Relaxed structures: InP/In0.6875Al0.3125As0.5P0.5 on InP(110)

Each layer is strained to the substrate's lattice, and an alloy is one quasirandom cell.

Bulk In0.6875Al0.3125As0.5P0.5, strained in its (110) plane (5 Al, 8 As, 11 In and 8 P atoms), relaxed in r2SCAN+rVV10:
32
Lattice="8.3226 0 0 0 11.77 0 0 0 8.2272" pbc="T T T"
P 6.333 4.452 0.947
In 4.239 5.923 1.031
P 2.098 10.243 1.036
In 8.29 11.654 1.028
As 1.989 4.567 1.055
Al 8.235 5.889 1.081
P 6.225 10.132 1.139
In 4.197 11.71 1.07
P 4.184 1.504 3.067
As 8.316 1.481 3.077
In 2.121 2.976 3.105
In 6.219 3.02 3.059
P 8.186 7.276 3.072
In 2.061 8.693 3.064
Al 6.245 8.74 3.097
P 4.283 7.355 3.169
P 6.236 10.159 5.024
In 4.249 0.002 5.104
As 2.096 4.655 5.111
Al 8.283 5.93 5.084
Al 4.201 5.979 5.132
As 2.09 10.285 5.141
In 8.238 11.715 5.149
As 6.229 4.531 5.225
P 4.177 7.288 7.107
As 8.198 1.543 7.212
As 4.284 1.575 7.221
In 2.064 3.02 7.176
Al 6.259 3.063 7.236
As 8.304 7.205 7.209
In 2.106 8.738 7.227
In 6.217 8.787 7.181

A superlattice of the two layers (10 Al, 16 As, 54 In and 48 P atoms), relaxed in r2SCAN:
128
Lattice="8.3226 0 0 0 11.77 0 0 0 33.0997" pbc="T T T"
P 6.236 4.334 0.989
In 8.306 5.825 1.046
In 4.181 5.851 1.018
P 6.236 10.271 1.021
In 4.176 0.002 1.066
P 2.089 4.407 1.1
P 2.087 10.303 1.056
In 8.308 11.76 1.073
In 6.241 2.906 3.112
P 4.166 7.33 3.098
P 8.318 7.33 3.11
In 2.082 8.805 3.121
In 6.241 8.805 3.112
P 0.001 1.442 3.158
P 4.162 1.441 3.16
In 2.084 2.91 3.152
P 2.081 4.395 5.218
P 6.243 4.39 5.187
In 4.163 5.863 5.19
In 8.322 5.866 5.206
P 2.08 10.261 5.214
P 6.244 10.263 5.207
In 0.001 11.734 5.226
In 4.162 11.732 5.23
P 0 1.446 7.294
P 4.163 1.444 7.302
In 2.081 2.918 7.293
In 6.243 2.921 7.277
P 4.164 7.326 7.279
P 8.321 7.323 7.302
In 2.081 8.792 7.294
In 6.243 8.797 7.294
P 2.082 4.392 9.368
P 6.242 4.387 9.363
In 4.164 5.86 9.365
In 8.321 5.861 9.396
P 2.081 10.266 9.371
P 6.243 10.261 9.382
In 4.163 11.737 9.38
In 8.321 11.736 9.366
P 0 1.446 11.434
In 2.082 2.913 11.438
In 6.241 2.912 11.442
P 4.161 1.437 11.461
P 0.001 7.323 11.496
P 4.161 7.325 11.452
In 2.081 8.798 11.455
In 6.242 8.796 11.474
P 2.078 4.376 13.517
P 6.244 4.382 13.523
In 4.161 5.846 13.531
P 2.075 10.272 13.533
In 8.32 11.747 13.508
In 0 5.853 13.592
P 6.247 10.271 13.559
In 4.163 11.747 13.554
P 8.31 1.421 15.598
P 4.175 1.459 15.637
In 2.064 2.91 15.597
In 6.261 2.943 15.623
P 4.166 7.357 15.58
In 2.061 8.778 15.597
In 6.256 8.794 15.64
P 8.31 7.278 15.73
P 6.339 4.536 17.635
As 1.98 4.574 17.632
In 8.302 11.666 17.643
In 4.219 5.958 17.698
Al 8.251 5.955 17.713
P 2.092 10.242 17.669
In 4.182 11.712 17.691
P 6.23 10.163 17.805
P 4.187 1.539 19.672
As 8.314 1.516 19.682
In 2.12 3.014 19.715
In 6.221 3.064 19.71
P 8.193 7.304 19.725
In 2.062 8.717 19.712
P 4.28 7.384 19.835
Al 6.248 8.766 19.751
In 4.25 0.041 21.719
As 2.096 4.676 21.739
Al 8.286 5.953 21.724
P 6.235 10.195 21.665
Al 4.199 6.004 21.786
As 2.09 10.326 21.775
In 8.236 11.754 21.765
As 6.229 4.559 21.882
As 4.285 1.603 23.846
As 8.196 1.568 23.844
In 2.063 3.045 23.809
As 8.307 7.235 23.836
P 4.175 7.317 23.756
In 6.217 8.815 23.815
Al 6.26 3.088 23.882
In 2.105 8.773 23.86
P 6.334 4.477 25.818
As 1.986 4.586 25.922
In 4.235 5.944 25.901
Al 8.236 5.914 25.925
P 2.097 10.273 25.902
In 4.195 11.741 25.923
In 8.289 11.686 25.897
P 6.224 10.164 25.995
P 4.185 1.538 27.92
In 6.221 3.05 27.935
P 8.184 7.302 27.901
In 2.06 8.718 27.928
Al 6.245 8.765 27.942
As 8.315 1.503 27.96
In 2.119 3.004 27.985
P 4.283 7.381 28.036
In 4.248 0.021 29.943
Al 8.283 5.96 29.902
P 6.231 10.184 29.863
As 2.095 4.688 29.994
Al 4.2 6.013 30.002
As 2.095 10.309 30.007
In 8.238 11.734 30.037
As 6.229 4.563 30.102
P 4.172 7.288 32.003
As 8.318 7.291 31.961
In 6.201 8.82 32.022
As 4.272 1.584 32.056
As 8.209 1.591 32.089
In 2.08 3.048 32.058
Al 6.239 3.061 32.095
In 2.127 8.789 32.113
